Relaxed crystal structures

TlIn2GaSe4 (I222), relaxed in r2SCAN+rVV10:
{"group": "I222", "cell": {"a": 6.612, "b": 8.011, "c": 8.045}, "sites": [["Tl", "2a", 0, 0, 0], ["In", "2b", 0.5, 0, 0], ["In", "2d", 0, 0.5, 0], ["Ga", "2c", 0, 0, 0.5], ["Se", "8k", 0.2303, 0.1686, 0.667]]}

TlBiHg2Te4 (P-3m1), relaxed in r2SCAN+rVV10:
{"group": "P-3m1", "cell": {"a": 4.573, "c": 15.494}, "sites": [["Bi", "1a", 0, 0, 0], ["Tl", "1b", 0, 0, 0.5], ["Te", "2d", "1/3", "2/3", 0.1093], ["Hg", "2d", "1/3", "2/3", 0.2909], ["Te", "2d", "2/3", "1/3", 0.3613]]}

TlSe (R-3m), relaxed in r2SCAN+rVV10:
{"group": "R-3m", "cell": {"a": 4.148, "c": 25.041}, "sites": [["Tl", "6c", 0, 0, 0.0567], ["Se", "6c", 0, 0, 0.2249]]}

TlCa2BiTe4 (Pmmm), relaxed in r2SCAN+rVV10:
{"group": "Pmmm", "cell": {"a": 4.521, "b": 9.175, "c": 6.411}, "sites": [["Tl", "1a", 0, 0, 0], ["Bi", "1e", 0, 0.5, 0], ["Ca", "2p", 0.5, 0.2441, 0.5], ["Te", "2o", 0.5, 0.2644, 0], ["Te", "1c", 0, 0, 0.5], ["Te", "1g", 0, 0.5, 0.5]]}

TlCa2BiTe4 (Cmmm), relaxed in r2SCAN+rVV10:
{"group": "Cmmm", "cell": {"a": 9.154, "b": 12.886, "c": 4.522}, "sites": [["Tl", "2a", 0, 0, 0], ["Bi", "2b", 0.5, 0, 0], ["Ca", "4f", 0.25, 0.25, 0.5], ["Te", "4h", 0.2627, 0, 0.5], ["Te", "4i", 0, 0.2568, 0]]}

TlCa2BiS4 (Cmmm), relaxed in r2SCAN+rVV10:
{"group": "Cmmm", "cell": {"a": 8.311, "b": 11.664, "c": 4.087}, "sites": [["Tl", "2a", 0, 0, 0], ["Bi", "2b", 0.5, 0, 0], ["Ca", "4f", 0.25, 0.25, 0.5], ["S", "4h", 0.2685, 0, 0.5], ["S", "4i", 0, 0.2594, 0]]}

TlTe (R-3m), relaxed in r2SCAN+rVV10:
{"group": "R-3m", "cell": {"a": 4.441, "c": 26.172}, "sites": [["Tl", "6c", 0, 0, 0.0546], ["Te", "6c", 0, 0, 0.2252]]}
